Relaxed point defects in HfSe2 (P-3m1)

Each is one defect in a periodic cell, named by the atoms that it adds and removes. Nearby atoms may have rearranged, and its site needn't be the most stable one. Unless it was free, the lattice is the bulk crystal's, which may come from another functional.

One Se vacancy (Hf18Se35, charge +2), relaxed in r2SCAN+rVV10:
53
Lattice="11.2552 0 0 5.6276 9.7473 0 0 0 12.4142" pbc="T T T"
Hf 5.636 3.223 0.098
Hf 7.534 6.522 0.123
Hf 14.986 6.518 0.105
Se 3.683 2.192 1.549
Se 7.598 2.186 1.543
Se 9.394 5.326 1.536
Se 7.432 8.73 1.533
Se 15.073 8.739 1.532
Se 13.123 5.343 1.557
Se 5.63 5.415 1.607
Se 11.261 8.667 1.558
Se 1.877 1.079 4.65
Se 5.632 1.078 4.648
Se 9.387 1.083 4.646
Se 11.261 4.321 4.644
Se 9.381 7.581 4.646
Se 13.134 7.578 4.641
Se 3.75 4.327 4.655
Se 7.509 4.326 4.658
Se 5.633 7.584 4.651
Hf 0.001 0 6.213
Hf 1.877 3.241 6.213
Hf 5.628 3.24 6.202
Hf 9.386 3.244 6.213
Hf 7.512 6.5 6.202
Hf 11.259 6.495 6.198
Hf 15.007 6.502 6.197
Hf 9.381 9.746 6.212
Hf 13.134 9.743 6.206
Se 5.627 5.411 7.749
Se 3.752 2.161 7.772
Se 7.506 2.159 7.764
Se 11.258 2.16 7.773
Se 9.384 5.413 7.764
Se 13.131 5.412 7.76
Se 7.507 8.661 7.768
Se 11.259 8.658 7.764
Se 15.009 8.66 7.767
Se 3.855 4.393 10.804
Se 7.398 4.406 10.8
Se 5.631 7.45 10.802
Se 1.83 1.124 10.906
Se 5.622 1.113 10.872
Se 9.419 1.109 10.876
Se 11.259 4.266 10.913
Se 9.37 7.571 10.882
Se 13.153 7.568 10.877
Hf 2.09 3.376 12.232
Hf 9.171 3.367 12.208
Hf 5.627 9.514 12.197
Hf 7.495 0 12.386
Hf 11.262 6.517 12.409
Hf 9.397 9.739 12.4

One Se vacancy (Hf18Se35, charge +2), relaxed in HSE06:
53
Lattice="11.2552 0 0 5.6276 9.7473 0 0 0 12.4142" pbc="T T T"
Hf 5.635 3.221 0.098
Hf 7.536 6.522 0.121
Hf 14.985 6.519 0.104
Se 3.687 2.193 1.546
Se 7.593 2.186 1.538
Se 9.39 5.329 1.531
Se 13.127 5.345 1.549
Se 7.434 8.724 1.528
Se 11.26 8.668 1.549
Se 15.069 8.734 1.53
Se 5.63 5.415 1.593
Se 13.132 7.578 4.649
Se 1.878 1.078 4.657
Se 5.632 1.076 4.655
Se 9.384 1.083 4.654
Se 3.752 4.329 4.664
Se 7.507 4.327 4.667
Se 11.261 4.324 4.653
Se 5.634 7.581 4.66
Se 9.383 7.583 4.654
Hf 0 0 6.208
Hf 3.755 -0.001 6.207
Hf 1.877 3.241 6.208
Hf 5.628 3.238 6.201
Hf 9.386 3.245 6.209
Hf 7.514 6.5 6.201
Hf 11.258 6.495 6.196
Hf 15.006 6.503 6.197
Hf 13.134 9.742 6.202
Se 7.508 2.158 7.749
Se 5.628 5.411 7.739
Se 13.131 5.412 7.747
Se 11.259 8.659 7.747
Se 3.752 2.161 7.758
Se 11.258 2.161 7.758
Se 9.386 5.412 7.751
Se 7.506 8.664 7.753
Se 15.009 8.663 7.754
Se 3.874 4.404 10.802
Se 7.379 4.415 10.8
Se 5.632 7.43 10.801
Se 1.814 1.131 10.938
Se 5.623 1.114 10.882
Se 9.432 1.116 10.909
Se 11.261 4.25 10.945
Se 9.369 7.572 10.892
Se 13.153 7.566 10.887
Hf 2.119 3.39 12.229
Hf 9.145 3.381 12.209
Hf 5.626 9.483 12.2
Hf 11.261 6.515 12.412
Hf 9.396 9.741 12.404
Hf 13.12 9.745 12.391

One Se vacancy (Hf18Se35, charge +1, atomic moments summing to 0.6 μB), relaxed in HSE06:
53
Lattice="11.2552 0 0 5.6276 9.7473 0 0 0 12.4142" pbc="T T T"
Hf 11.261 6.516 0.011
Hf 9.399 9.739 0.004
Hf 5.633 3.249 0.088
Hf 7.51 6.505 0.11
Hf 15.008 6.506 0.094
Se 3.695 2.175 1.548
Se 7.594 2.175 1.545
Se 9.386 5.326 1.525
Se 13.116 5.356 1.547
Se 7.426 8.719 1.52
Se 15.07 8.739 1.54
Se 5.634 5.415 1.627
Se 11.262 8.668 1.562
Se 13.137 7.578 4.648
Se 1.876 1.082 4.656
Se 5.632 1.085 4.651
Se 9.387 1.086 4.655
Se 3.75 4.327 4.658
Se 7.509 4.326 4.657
Se 11.26 4.325 4.652
Se 5.633 7.585 4.657
Se 9.378 7.58 4.652
Hf 1.878 3.245 6.208
Hf 5.63 3.245 6.196
Hf 9.382 3.249 6.208
Hf 3.755 6.498 6.193
Hf 7.509 6.495 6.196
Hf 11.259 6.498 6.196
Hf 5.629 9.746 6.209
Hf 9.386 9.746 6.203
Hf 13.13 9.743 6.199
Se 7.506 2.158 7.746
Se 5.628 5.411 7.736
Se 9.387 5.417 7.75
Se 13.131 5.415 7.746
Se 7.511 8.661 7.747
Se 11.259 8.66 7.749
Se 15.005 8.661 7.747
Se 3.754 2.161 7.752
Se 11.257 2.163 7.754
Se 3.872 4.405 10.792
Se 7.39 4.412 10.79
Se 5.636 7.444 10.79
Se 5.625 1.11 10.883
Se 9.413 1.108 10.89
Se 9.377 7.578 10.904
Se 13.151 7.566 10.886
Se 1.82 1.131 10.958
Se 11.266 4.252 10.967
Hf 9.137 3.369 12.21
Hf 5.611 9.485 12.193
Hf 2.138 3.397 12.25
Hf 13.124 9.742 12.403

One interstitial Se atom (Hf18Se37, charge +2), relaxed in HSE06:
55
Lattice="11.2552 0 0 5.6276 9.7473 0 0 0 12.4142" pbc="T T T"
Hf 2.07 3.124 0.014
Hf 7.58 6.439 0.013
Se 7.612 2.102 1.44
Se 4.102 1.983 1.464
Se 5.715 5.311 1.497
Se 9.449 5.348 1.476
Se 11.337 8.548 1.456
Se 7.607 8.624 1.504
Se 15.101 8.575 1.472
Se 11.049 2.072 1.586
Se 13.13 5.472 1.557
Se 12.842 3.265 2.621
Se 5.484 7.613 4.644
Se 5.496 1.119 4.651
Se 9.235 1.149 4.68
Se 1.732 1.175 4.677
Se 3.575 4.333 4.682
Se 7.377 4.351 4.677
Se 9.259 7.611 4.672
Se 12.971 7.595 4.676
Se 11.064 4.399 4.815
Hf 3.652 0.022 6.201
Hf 7.369 0.029 6.18
Hf 11.08 0.012 6.199
Hf 5.509 3.278 6.216
Hf 7.36 6.534 6.195
Hf 14.862 6.543 6.196
Hf 9.214 3.289 6.299
Hf 11.094 6.553 6.286
Hf 12.972 3.297 6.378
Se 5.481 5.443 7.735
Se 7.359 8.723 7.719
Se 14.864 8.694 7.748
Se 3.633 2.179 7.778
Se 7.334 2.171 7.777
Se 11.098 2.154 7.805
Se 9.198 5.473 7.805
Se 13.018 5.491 7.807
Se 11.118 8.733 7.778
Se 5.742 0.992 10.737
Se 7.567 4.345 10.743
Se 1.952 1.035 10.847
Se 9.504 1.013 10.841
Se 3.8 4.251 10.817
Se 5.735 7.508 10.778
Se 9.403 7.506 10.753
Se 11.423 4.195 10.872
Se 13.248 7.449 10.86
Hf 9.352 3.256 12.228
Hf 11.227 6.451 12.244
Hf 5.73 3.161 12.27
Hf 3.948 6.433 12.329
Hf 5.757 9.603 12.332
Hf 9.522 9.662 12.31
Hf 13.216 9.678 12.343

One interstitial Se atom (Hf18Se37, charge +1, atomic moments summing to 0.7 μB), relaxed in HSE06:
55
Lattice="11.2552 0 0 5.6276 9.7473 0 0 0 12.4142" pbc="T T T"
Hf 7.589 6.46 0.01
Se 7.547 2.106 1.446
Se 15.073 8.621 1.434
Se 4.026 2.061 1.462
Se 9.478 5.349 1.491
Se 5.7 5.364 1.464
Se 13.281 5.64 1.513
Se 11.329 8.623 1.469
Se 7.573 8.651 1.476
Se 10.866 1.822 1.666
Se 12.615 3.205 2.381
Se 1.757 1.096 4.731
Se 5.513 1.087 4.677
Se 9.252 1.109 4.719
Se 3.608 4.326 4.696
Se 7.398 4.331 4.686
Se 5.505 7.595 4.668
Se 9.276 7.59 4.689
Se 12.997 7.585 4.698
Se 11.09 4.371 4.807
Hf 3.652 -0.001 6.235
Hf 7.382 0.006 6.225
Hf 5.515 3.259 6.216
Hf 7.38 6.509 6.211
Hf 14.887 6.511 6.217
Hf 16.749 9.743 6.243
Hf 9.236 3.26 6.302
Hf 13.007 3.265 6.325
Hf 11.122 6.529 6.289
Se 3.649 2.166 7.784
Se 7.356 2.164 7.79
Se 11.128 2.155 7.812
Se 5.509 5.421 7.752
Se 9.231 5.444 7.81
Se 13.027 5.445 7.806
Se 7.386 8.671 7.764
Se 11.139 8.693 7.8
Se 14.881 8.662 7.772
Se 5.703 1.039 10.747
Se 9.455 1.044 10.782
Se 1.944 1.079 10.848
Se 3.831 4.295 10.772
Se 7.592 4.333 10.777
Se 5.761 7.513 10.759
Se 9.448 7.534 10.797
Se 13.209 7.516 10.776
Se 11.376 4.24 10.898
Hf 2.056 3.217 12.345
Hf 5.717 3.207 12.288
Hf 9.362 3.232 12.295
Hf 3.869 6.459 12.277
Hf 11.3 6.497 12.314
Hf 5.712 9.611 12.265
Hf 9.5 9.697 12.319
Hf 13.211 9.705 12.304

One interstitial Se atom (Hf18Se37), relaxed in HSE06:
55
Lattice="11.2552 0 0 5.6276 9.7473 0 0 0 12.4142" pbc="T T T"
Hf 11.276 0.281 0.283
Se 3.981 2.199 1.425
Se 7.333 2.192 1.425
Se 5.663 5.449 1.403
Se 9.389 5.471 1.412
Se 13.212 5.477 1.412
Se 7.614 8.66 1.536
Se 11.286 8.701 1.465
Se 14.935 8.654 1.519
Se 10.088 2.106 1.876
Se 12.46 2.136 1.869
Se 5.666 0.959 4.698
Se 3.774 4.219 4.666
Se 7.561 4.218 4.668
Se 11.293 4.212 4.69
Se 5.665 7.506 4.685
Se 9.424 7.495 4.674
Se 13.165 7.496 4.675
Se 1.916 0.945 4.78
Se 9.42 0.943 4.785
Hf 5.667 3.15 6.198
Hf 3.788 6.393 6.199
Hf 7.55 6.396 6.195
Hf 11.297 6.391 6.2
Hf 1.915 3.143 6.258
Hf 9.417 3.142 6.261
Hf 5.663 9.622 6.323
Hf 9.426 9.637 6.278
Hf 13.154 9.637 6.276
Se 5.666 5.316 7.735
Se 3.809 2.079 7.782
Se 7.521 2.079 7.783
Se 11.295 2.079 7.813
Se 9.417 5.327 7.762
Se 13.166 5.327 7.764
Se 7.557 8.517 7.808
Se 11.294 8.528 7.8
Se 15.029 8.517 7.806
Se 5.654 1.093 10.716
Se 3.83 4.458 10.669
Se 7.483 4.458 10.677
Se 11.288 4.325 10.826
Se 9.432 7.624 10.774
Se 13.158 7.629 10.764
Se 1.845 1.103 10.858
Se 9.477 1.118 10.859
Se 5.669 7.822 10.899
Hf 5.661 3.345 12.171
Hf 2.061 3.379 12.184
Hf 9.264 3.395 12.19
Hf 3.8 0.044 12.304
Hf 7.51 0.044 12.294
Hf 15.08 6.632 12.31
Hf 7.492 6.651 12.328
Hf 11.293 6.555 12.359

One interstitial Se atom (Hf18Se37, charge -2), loosely relaxed in HSE06:
55
Lattice="11.2552 0 0 5.6276 9.7473 0 0 0 12.4142" pbc="T T T"
Hf 3.657 0.087 0.324
Hf 1.888 3.162 0.313
Hf 0.124 0.095 0.361
Se 7.509 2.275 1.297
Se 5.712 5.392 1.29
Se 9.307 5.391 1.286
Se 4.238 2.462 1.526
Se 10.791 2.452 1.513
Se 7.509 8.161 1.495
Se 13.14 5.488 1.567
Se 11.309 8.664 1.575
Se 14.961 8.659 1.567
Se 1.904 1.137 1.992
Se 5.592 1.041 4.72
Se 9.407 1.047 4.729
Se 3.715 4.291 4.729
Se 7.497 4.306 4.68
Se 11.285 4.286 4.723
Se 5.625 7.594 4.722
Se 9.376 7.6 4.724
Se 13.125 7.563 4.675
Se 1.869 1.057 4.939
Hf 5.624 3.224 6.238
Hf 9.374 3.233 6.239
Hf 3.74 6.48 6.225
Hf 7.503 6.472 6.232
Hf 11.257 6.475 6.217
Hf 13.121 9.724 6.229
Hf 1.869 3.238 6.371
Hf 9.389 9.72 6.368
Hf 16.859 9.712 6.366
Se 7.5 2.133 7.774
Se 5.611 5.396 7.764
Se 9.386 5.402 7.769
Se 13.124 5.439 7.814
Se 11.29 8.61 7.814
Se 14.959 8.618 7.817
Se 3.797 2.173 7.861
Se 11.196 2.169 7.855
Se 7.5 8.581 7.852
Se 7.5 4.343 10.503
Se 5.544 0.962 10.826
Se 9.476 0.965 10.848
Se 3.598 4.35 10.828
Se 11.42 4.348 10.846
Se 13.138 7.607 10.85
Se 5.564 7.749 10.852
Se 9.456 7.751 10.851
Se 1.877 1.099 10.999
Hf 5.635 3.263 12.023
Hf 9.359 3.276 12.032
Hf 7.504 6.479 12.034
Hf 7.507 0.057 12.369
Hf 3.791 6.507 12.362
Hf 11.226 6.507 12.365
